Relaxed structures from a DFT study of monolayer GaS on a polar monolayer of α-In2Se3; 2×2 on √3×√3 cells, rotated by 30°, the polar layer strained to fit

They can include metastable forms, forms that only their symmetry keeps from distorting, and reference structures, such as a clean host or a free molecule. Many lattices were held, and may come from another functional.

A free-standing sheet (2 In and 3 Se atoms), relaxed in r2SCAN+rVV10:
5
Lattice="3.5764 -2.0648 0 3.5764 2.0648 0 0 0 21" pbc="T T F"
Se 0 0 7.188
In 2.384 0 8.375
Se 2.384 0 10.888
In 4.768 0 12.544
Se 0 0 13.813

A free-standing sheet (2 In and 3 Se atoms), relaxed in rev-vdW-DF2:
5
Lattice="3.6004 -2.0787 0 3.6004 2.0787 0 0 0 21" pbc="T T F"
Se 0 0 7.15
In 2.4 0 8.362
Se 2.4 0 10.905
In 4.801 0 12.556
Se 0 0 13.85

A free-standing sheet (8 Ga, 6 In, 8 S and 9 Se atoms), loosely relaxed in rev-vdW-DF2:
31
Lattice="6.2361 -3.6004 0 6.2361 3.6004 0 0 0 29" pbc="T T F"
Se 8.313 -2.399 7.138
Se 6.238 1.202 7.138
Se 10.394 1.198 7.138
In 4.157 0 8.346
In 0 0 8.351
In 8.315 0 8.351
Se 0 0 10.899
Se 4.157 0 10.889
Se 8.315 0 10.898
In 6.237 -1.2 12.543
In 10.393 -1.199 12.543
In 8.314 2.4 12.543
Se 4.157 -2.392 13.842
Se 2.086 1.196 13.842
Se 6.229 1.196 13.842
S 7.259 -1.791 17.232
S 4.157 0 17.199
S 10.393 -0.019 17.232
S 7.292 1.81 17.232
Ga 3.134 -1.8 18.314
Ga 0 0 18.322
Ga 6.228 0.013 18.314
Ga 3.11 1.787 18.314
Ga 3.126 -1.8 20.769
Ga 0 0 20.774
Ga 6.232 0.007 20.769
Ga 3.114 1.793 20.769
S 7.271 -1.795 21.861
S 4.157 0 21.871
S 10.391 -0.006 21.861
S 7.282 1.801 21.861

A free-standing sheet (8 Ga, 6 In, 8 S and 9 Se atoms), loosely relaxed in rev-vdW-DF2:
31
Lattice="6.2361 -3.6004 0 6.2361 3.6004 0 0 0 29" pbc="T T F"
Se 0 0 7.137
Se 4.157 0 7.146
Se 8.315 0 7.136
In 6.239 -1.202 8.35
In 10.393 -1.197 8.35
In 8.312 2.398 8.35
Se 2.081 -1.199 10.896
Se 6.234 -1.199 10.896
Se 4.157 2.398 10.896
In 8.306 -2.394 12.544
In 6.245 1.205 12.544
In 10.393 1.19 12.544
Se 4.157 0 13.813
Se 0 0 13.854
Se 8.315 0 13.858
S 7.276 -1.8 17.215
S 10.394 0 17.215
S 7.275 1.8 17.215
S 4.157 0 17.271
Ga 9.347 -1.788 18.326
Ga 0 0 18.312
Ga 6.25 0 18.326
Ga 9.347 1.788 18.326
Ga 9.351 -1.794 20.778
Ga 0 0 20.769
Ga 6.243 0 20.778
Ga 9.351 1.794 20.778
S 7.274 -1.804 21.872
S 4.157 0 21.857
S 10.397 0 21.872
S 7.273 1.804 21.872

A free-standing sheet (8 Ga, 6 In, 8 S and 9 Se atoms), relaxed in r2SCAN+rVV10:
31
Lattice="6.1944 -3.5764 0 6.1944 3.5764 0 0 0 29" pbc="T T F"
Se 2.066 -1.191 7.16
Se 6.193 -1.191 7.16
Se 4.13 2.383 7.16
In 8.257 -2.383 8.347
In 6.196 1.193 8.347
In 10.324 1.19 8.347
Se 8.254 -2.381 10.862
Se 6.199 1.195 10.862
Se 10.324 1.186 10.862
In 0 0 12.524
In 4.13 0 12.499
In 8.259 0 12.524
Se 2.076 -1.186 13.786
Se 6.183 -1.185 13.786
Se 4.129 2.371 13.786
S 4.13 0 17.228
S 7.241 -1.796 17.256
S 10.324 0.017 17.256
S 7.213 1.78 17.256
Ga 3.09 -1.775 18.323
Ga 0 0 18.33
Ga 6.187 -0.013 18.323
Ga 3.112 1.788 18.323
Ga 3.093 -1.78 20.761
Ga 0 0 20.765
Ga 6.19 -0.007 20.761
Ga 3.106 1.788 20.761
S 7.233 -1.79 21.836
S 4.13 0 21.847
S 10.322 0.006 21.836
S 7.222 1.783 21.836

A free-standing sheet (8 Ga, 6 In, 8 S and 9 Se atoms), loosely relaxed in rev-vdW-DF2:
31
Lattice="6.2361 -3.6004 0 6.2361 3.6004 0 0 0 29" pbc="T T F"
Se 2.08 -1.2 7.113
Se 6.235 -1.199 7.113
Se 4.157 2.399 7.113
In 0 0 8.407
In 4.157 0 8.41
In 8.315 0 8.407
Se 8.313 -2.399 10.059
Se 6.238 1.201 10.059
Se 10.394 1.198 10.059
In 8.313 -2.399 12.603
In 6.238 1.201 12.603
In 10.393 1.198 12.603
Se 2.085 -1.197 13.817
Se 6.23 -1.197 13.817
Se 4.157 2.393 13.817
S 4.157 0 17.225
S 7.29 -1.808 17.252
S 10.393 0.016 17.252
S 7.261 1.792 17.252
Ga 3.111 -1.789 18.338
Ga 0 0 18.345
Ga 6.23 -0.012 18.338
Ga 3.131 1.8 18.338
Ga 3.115 -1.795 20.792
Ga 0 0 20.796
Ga 6.233 -0.005 20.792
Ga 3.124 1.8 20.792
S 7.281 -1.801 21.884
S 4.157 0 21.892
S 10.391 0.005 21.884
S 7.272 1.796 21.884

A free-standing sheet (8 Ga, 6 In, 8 S and 9 Se atoms), loosely relaxed in rev-vdW-DF2:
31
Lattice="6.2361 -3.6004 0 6.2361 3.6004 0 0 0 29" pbc="T T F"
Se 0 0 7.122
Se 4.157 0 7.129
Se 8.315 0 7.121
In 8.313 -2.399 8.418
In 6.238 1.201 8.418
In 10.393 1.198 8.418
Se 6.24 -1.202 10.069
Se 10.393 -1.195 10.069
Se 8.311 2.398 10.069
In 6.247 -1.206 12.613
In 10.393 -1.188 12.613
In 8.305 2.394 12.613
Se 0 0 13.842
Se 4.157 0 13.791
Se 8.315 0 13.845
S 7.275 -1.8 17.229
S 10.394 0 17.229
S 7.276 1.8 17.229
S 4.157 0 17.283
Ga 9.348 -1.789 18.34
Ga 0 0 18.326
Ga 6.249 0 18.34
Ga 9.348 1.789 18.34
Ga 9.35 -1.794 20.792
Ga 0 0 20.784
Ga 6.244 0 20.792
Ga 9.351 1.794 20.792
S 7.273 -1.804 21.887
S 4.157 0 21.871
S 10.398 0 21.887
S 7.274 1.804 21.887

A free-standing sheet (8 Ga, 6 In, 8 S and 9 Se atoms), relaxed in r2SCAN+rVV10:
31
Lattice="6.1944 -3.5764 0 6.1944 3.5764 0 0 0 29" pbc="T T F"
Se 8.258 -2.383 7.147
Se 6.196 1.193 7.147
Se 10.324 1.19 7.147
In 2.064 -1.192 8.416
In 6.195 -1.192 8.416
In 4.13 2.385 8.416
Se 0 0 10.077
Se 4.13 0 10.059
Se 8.259 0 10.077
In 0 0 12.593
In 4.13 0 12.571
In 8.259 0 12.592
Se 4.129 -2.371 13.772
Se 2.076 1.186 13.772
Se 6.183 1.185 13.772
S 4.13 0 17.242
S 7.213 -1.78 17.267
S 10.324 -0.016 17.267
S 7.24 1.796 17.267
Ga 3.11 -1.789 18.336
Ga 0 0 18.343
Ga 6.188 0.012 18.336
Ga 3.09 1.777 18.336
Ga 3.104 -1.788 20.774
Ga 0 0 20.778
Ga 6.191 0.006 20.774
Ga 3.094 1.782 20.774
S 7.223 -1.784 21.85
S 10.322 -0.005 21.85
S 7.232 1.789 21.85
S 4.13 0 21.858

A free-standing sheet (8 Ga, 6 In, 8 S and 9 Se atoms), relaxed in rev-vdW-DF2:
31
Lattice="6.2361 -3.6004 0 6.2361 3.6004 0 0 0 29" pbc="T T F"
Se 2.081 -1.199 7.149
Se 6.234 -1.199 7.149
Se 4.157 2.398 7.149
In 8.312 -2.399 8.36
In 6.238 1.202 8.36
In 10.394 1.197 8.36
Se 8.308 -2.397 10.905
Se 6.243 1.204 10.905
Se 10.393 1.193 10.905
In 4.157 0 12.531
In 0 0 12.563
In 8.315 0 12.564
Se 2.093 -1.192 13.85
Se 6.222 -1.192 13.85
Se 4.157 2.384 13.85
S 7.291 -1.809 17.222
S 4.157 0 17.192
S 10.393 0.017 17.222
S 7.261 1.791 17.222
Ga 3.111 -1.787 18.306
Ga 0 0 18.313
Ga 6.228 -0.013 18.306
Ga 3.133 1.799 18.306
Ga 3.114 -1.792 20.76
Ga 0 0 20.764
Ga 6.231 -0.008 20.76
Ga 3.128 1.8 20.76
S 7.282 -1.802 21.851
S 4.157 0 21.862
S 10.392 0.007 21.851
S 7.27 1.795 21.851

A free-standing sheet (8 Ga, 6 In, 8 S and 9 Se atoms), relaxed in rev-vdW-DF2:
31
Lattice="6.2361 -3.6004 0 6.2361 3.6004 0 0 0 29" pbc="T T F"
Se 8.313 -2.399 7.12
Se 6.238 1.201 7.12
Se 10.394 1.198 7.12
In 6.237 -1.201 8.415
In 10.394 -1.199 8.415
In 8.314 2.4 8.415
Se 0 0 10.073
Se 4.157 0 10.051
Se 8.315 0 10.073
In 0 0 12.619
In 4.157 0 12.592
In 8.315 0 12.619
Se 4.157 -2.384 13.823
Se 2.093 1.192 13.823
Se 6.222 1.192 13.823
S 7.26 -1.791 17.246
S 4.157 0 17.218
S 10.393 -0.018 17.246
S 7.291 1.809 17.246
Ga 3.132 -1.8 18.331
Ga 0 0 18.339
Ga 6.229 0.013 18.331
Ga 3.111 1.788 18.331
Ga 3.126 -1.8 20.786
Ga 0 0 20.79
Ga 6.232 0.007 20.786
Ga 3.114 1.793 20.786
S 7.271 -1.795 21.878
S 4.157 0 21.887
S 10.391 -0.006 21.878
S 7.282 1.802 21.878

A free-standing sheet (2 In and 3 Se atoms), relaxed in optB86b-vdW:
5
Lattice="3.592 -2.0738 0 3.592 2.0738 0 0 0 21" pbc="T T F"
Se 0 0 7.149
In 2.395 0 8.364
Se 2.395 0 10.905
In 4.789 0 12.555
Se 0 0 13.851

A free-standing sheet (8 Ga, 6 In, 8 S and 9 Se atoms), relaxed in optB86b-vdW:
31
Lattice="6.2214 -3.592 0 6.2214 3.592 0 0 0 29" pbc="T T F"
Se 2.076 -1.196 7.148
Se 6.219 -1.196 7.148
Se 4.148 2.392 7.148
In 8.293 -2.393 8.363
In 6.224 1.199 8.363
In 10.369 1.194 8.363
Se 8.289 -2.391 10.905
Se 6.228 1.201 10.905
Se 10.369 1.19 10.905
In 4.148 0 12.53
In 0 0 12.565
In 8.295 0 12.565
Se 2.089 -1.189 13.852
Se 6.207 -1.189 13.852
Se 4.148 2.378 13.852
S 7.274 -1.805 17.221
S 4.148 0 17.191
S 10.369 0.018 17.221
S 7.243 1.787 17.221
Ga 3.103 -1.782 18.308
Ga 0 0 18.316
Ga 6.213 -0.013 18.308
Ga 3.127 1.795 18.308
Ga 3.106 -1.787 20.758
Ga 0 0 20.762
Ga 6.216 -0.008 20.758
Ga 3.121 1.795 20.758
S 7.265 -1.798 21.852
S 4.148 0 21.863
S 10.367 0.007 21.852
S 7.253 1.791 21.852

A free-standing sheet (8 Ga, 6 In, 8 S and 9 Se atoms), relaxed in optB86b-vdW:
31
Lattice="6.2214 -3.592 0 6.2214 3.592 0 0 0 29" pbc="T T F"
Se 8.294 -2.394 7.126
Se 6.223 1.198 7.126
Se 10.369 1.196 7.126
In 6.222 -1.198 8.422
In 10.369 -1.196 8.422
In 8.294 2.394 8.422
Se 0 0 10.08
Se 4.148 0 10.057
Se 8.295 0 10.08
In 0 0 12.623
In 4.148 0 12.595
In 8.295 0 12.623
Se 4.148 -2.378 13.83
Se 2.088 1.189 13.83
Se 6.207 1.189 13.83
S 7.242 -1.786 17.241
S 4.148 0 17.212
S 10.369 -0.019 17.241
S 7.275 1.805 17.241
Ga 3.126 -1.796 18.329
Ga 0 0 18.336
Ga 6.214 0.014 18.329
Ga 3.103 1.783 18.329
Ga 3.119 -1.796 20.779
Ga 0 0 20.783
Ga 6.217 0.007 20.779
Ga 3.107 1.788 20.779
S 7.254 -1.791 21.873
S 4.148 0 21.883
S 10.367 -0.007 21.873
S 7.265 1.797 21.873
